Relaxed structures: P63/mmc CuS(0001) on Fm-3m Cu(111)

3 cells of CuS(0001) on 7 of Cu(111), with [1-100] along [2-31]; the film is strained by +2.7% and +2.7% in the plane and −1.2% along its normal. The learned potential PET-MAD placed the film on the substrate, for up to three pairs of terminations. DFT then relaxed up to 6 Å on each side of the interface, with the rest of the substrate held and the rest of the film rigid, and the same atoms of each slab alone.

The interface (60 Cu and 18 S atoms), relaxed in r2SCAN+rVV10:
78
Lattice="-1.262 6.5574 0 -5.0479 -4.3716 0 0 0 40.32" pbc="T T F"
Cu -5.047 -1.462 7.393
Cu -2.523 -1.462 7.393
Cu -3.785 0.724 7.393
Cu -1.261 0.724 7.393
Cu -5.047 2.91 7.393
Cu -2.523 2.91 7.393
Cu -1.261 5.095 7.393
Cu -5.048 -2.92 9.421
Cu -3.786 -0.734 9.421
Cu -1.262 -0.734 9.421
Cu -5.048 1.452 9.421
Cu -2.524 1.452 9.421
Cu -3.786 3.638 9.421
Cu -1.262 3.638 9.421
Cu -3.781 -2.184 11.453
Cu -5.043 0.002 11.453
Cu -2.519 0.002 11.453
Cu -6.305 2.188 11.453
Cu -3.781 2.188 11.453
Cu -1.257 2.188 11.453
Cu -2.519 4.374 11.453
Cu -5.047 -1.452 13.491
Cu -2.523 -1.464 13.513
Cu -3.786 0.726 13.507
Cu -1.266 0.724 13.493
Cu -5.04 2.913 13.492
Cu -2.517 2.917 13.509
Cu -1.267 5.106 13.511
Cu -5.034 -2.924 15.494
Cu -2.516 1.437 15.549
Cu -3.782 -0.74 15.559
Cu -1.271 -0.736 15.579
Cu -5.031 1.456 15.557
Cu -3.762 3.618 15.575
Cu -1.241 3.654 15.557
Cu -5.036 -4.356 17.535
Cu -3.782 -2.213 17.539
Cu -1.227 2.176 17.497
Cu -5.033 0.007 17.619
Cu -2.524 -0.02 17.641
Cu -3.747 2.169 17.631
Cu -2.494 4.358 17.633
S -4.98 -2.947 19.64
S -3.711 0.704 19.711
Cu -3.289 -1.465 19.837
Cu -5.82 1.397 19.805
Cu -2.063 2.193 19.793
S -2.47 4.359 19.906
Cu -4.551 -3.236 21.988
Cu -3.278 0.41 22.025
Cu -1.995 4.029 22.111
S -4.96 -1.048 22.662
S -1.186 -0.31 22.67
S -3.723 2.6 22.669
S -5.008 -1.005 24.779
S -1.222 -0.276 24.779
S -3.746 2.638 24.779
Cu -2.905 -1.733 25.435
Cu -5.429 1.182 25.435
Cu -1.643 1.91 25.435
Cu -4.588 -3.19 27.747
S -2.905 -1.732 27.746
Cu -3.326 0.453 27.747
S -5.429 1.182 27.746
S -1.643 1.911 27.746
Cu -2.064 4.096 27.747
Cu -2.902 -1.712 30.046
Cu -5.426 1.203 30.046
Cu -1.64 1.931 30.046
S -5.006 -0.985 30.695
S -1.22 -0.257 30.695
S -3.744 2.658 30.695
S -4.993 -0.986 32.878
S -1.207 -0.257 32.878
S -3.731 2.657 32.878
Cu -4.572 -3.17 33.019
Cu -3.31 0.473 33.019
Cu -2.048 4.116 33.019

The strained slab of P63/mmc CuS(0001) alone (18 Cu and 18 S atoms), relaxed in r2SCAN+rVV10:
36
Lattice="-1.262 6.5574 0 -5.0479 -4.3716 0 0 0 26.88" pbc="T T F"
S -4.558 -3.189 6.752
Cu -2.874 -1.733 6.798
S -3.296 0.454 6.752
Cu -5.398 1.182 6.798
Cu -1.612 1.91 6.798
S -2.034 4.097 6.752
Cu -4.552 -3.196 9.019
Cu -3.29 0.447 9.019
Cu -2.028 4.09 9.019
S -4.976 -1.008 9.759
S -1.19 -0.279 9.759
S -3.714 2.635 9.759
S -4.977 -1.005 11.857
S -1.191 -0.277 11.857
S -3.715 2.637 11.857
Cu -2.874 -1.733 12.513
Cu -5.398 1.181 12.513
Cu -1.612 1.91 12.513
Cu -4.557 -3.19 14.825
S -2.875 -1.733 14.824
Cu -3.295 0.453 14.825
S -5.399 1.181 14.824
S -1.613 1.91 14.824
Cu -2.033 4.096 14.825
Cu -2.871 -1.713 17.124
Cu -5.395 1.202 17.124
Cu -1.609 1.93 17.124
S -4.976 -0.986 17.772
S -1.19 -0.257 17.772
S -3.714 2.657 17.772
S -4.963 -0.987 19.956
S -1.177 -0.258 19.956
S -3.701 2.656 19.956
Cu -4.542 -3.171 20.097
Cu -3.28 0.472 20.097
Cu -2.018 4.115 20.097

The interface (60 Cu and 18 S atoms), relaxed in r2SCAN+rVV10:
78
Lattice="-1.262 6.5574 0 -5.0479 -4.3716 0 0 0 40.32" pbc="T T F"
Cu -5.047 -1.462 7.184
Cu -2.523 -1.462 7.184
Cu -3.785 0.724 7.184
Cu -1.261 0.724 7.184
Cu -5.047 2.91 7.184
Cu -2.523 2.91 7.184
Cu -1.261 5.095 7.184
Cu -5.048 -2.92 9.212
Cu -3.786 -0.734 9.212
Cu -1.262 -0.734 9.212
Cu -5.048 1.452 9.212
Cu -2.524 1.452 9.212
Cu -3.786 3.638 9.212
Cu -1.262 3.638 9.212
Cu -3.781 -2.184 11.244
Cu -5.043 0.002 11.244
Cu -2.519 0.002 11.244
Cu -6.305 2.188 11.244
Cu -3.781 2.188 11.244
Cu -1.257 2.188 11.244
Cu -2.519 4.374 11.244
Cu -2.536 -1.456 13.297
Cu -5.051 -1.443 13.297
Cu -3.781 0.732 13.293
Cu -1.264 0.721 13.294
Cu -5.051 2.915 13.277
Cu -2.518 2.909 13.298
Cu -1.277 5.096 13.297
Cu -5.045 -2.907 15.298
Cu -5.044 1.441 15.299
Cu -3.768 3.631 15.31
Cu -1.285 -0.758 15.358
Cu -3.784 -0.707 15.363
Cu -2.489 1.435 15.36
Cu -1.261 3.638 15.38
Cu -3.761 -2.212 17.287
Cu -6.293 2.198 17.257
Cu -3.795 2.171 17.29
Cu -5.047 0.01 17.445
Cu -1.229 2.177 17.445
Cu -2.513 -0.01 17.501
Cu -2.518 4.351 17.484
Cu -4.135 -1.275 19.473
Cu -2.789 2.297 19.474
Cu -1.651 5.861 19.495
S -4.542 0.884 20.065
S -0.714 1.541 20.056
S -3.328 4.459 20.084
S -4.539 0.844 22.244
S -0.749 1.566 22.238
S -3.281 4.478 22.262
Cu -2.439 0.117 22.863
Cu -4.969 3.025 22.871
Cu -1.175 3.753 22.858
Cu -4.132 -1.338 25.201
S -2.449 0.12 25.202
Cu -2.87 2.305 25.201
S -4.973 3.034 25.202
S -1.187 3.763 25.202
Cu -1.608 5.948 25.201
Cu -2.447 0.122 27.511
Cu -4.971 3.036 27.511
Cu -1.185 3.765 27.511
S -4.55 0.85 28.167
S -0.764 1.579 28.167
S -3.288 4.493 28.167
S -4.55 0.844 30.272
S -0.764 1.573 30.272
S -3.288 4.487 30.272
Cu -4.127 -1.34 30.974
Cu -2.865 2.303 30.974
Cu -1.603 5.946 30.974
S -4.137 -1.345 33.239
Cu -2.454 0.114 33.226
S -2.875 2.298 33.239
Cu -4.979 3.028 33.226
Cu -1.192 3.756 33.226
S -1.613 5.941 33.239

The strained slab of P63/mmc CuS(0001) alone (18 Cu and 18 S atoms), relaxed in r2SCAN+rVV10:
36
Lattice="-1.262 6.5574 0 -5.0479 -4.3716 0 0 0 26.88" pbc="T T F"
Cu -4.159 -1.334 6.752
Cu -2.897 2.309 6.752
Cu -1.635 5.952 6.753
S -4.58 0.852 6.915
S -0.795 1.581 6.916
S -3.319 4.495 6.915
S -4.583 0.856 9.085
S -0.797 1.585 9.085
S -3.321 4.499 9.085
Cu -2.488 0.131 9.768
Cu -5.011 3.044 9.767
Cu -1.228 3.774 9.768
Cu -4.108 -1.331 12.058
S -2.425 0.126 12.058
Cu -2.846 2.312 12.058
S -4.949 3.04 12.058
S -1.163 3.769 12.058
Cu -1.584 5.955 12.058
Cu -2.423 0.128 14.368
Cu -4.947 3.042 14.368
Cu -1.161 3.771 14.368
S -4.527 0.857 15.023
S -0.741 1.585 15.023
S -3.265 4.5 15.023
S -4.526 0.85 17.128
S -0.74 1.579 17.128
S -3.264 4.493 17.128
Cu -4.103 -1.334 17.83
Cu -2.841 2.309 17.83
Cu -1.579 5.952 17.83
S -4.114 -1.338 20.095
Cu -2.431 0.12 20.082
S -2.852 2.305 20.095
Cu -4.955 3.034 20.082
Cu -1.169 3.763 20.082
S -1.59 5.948 20.095
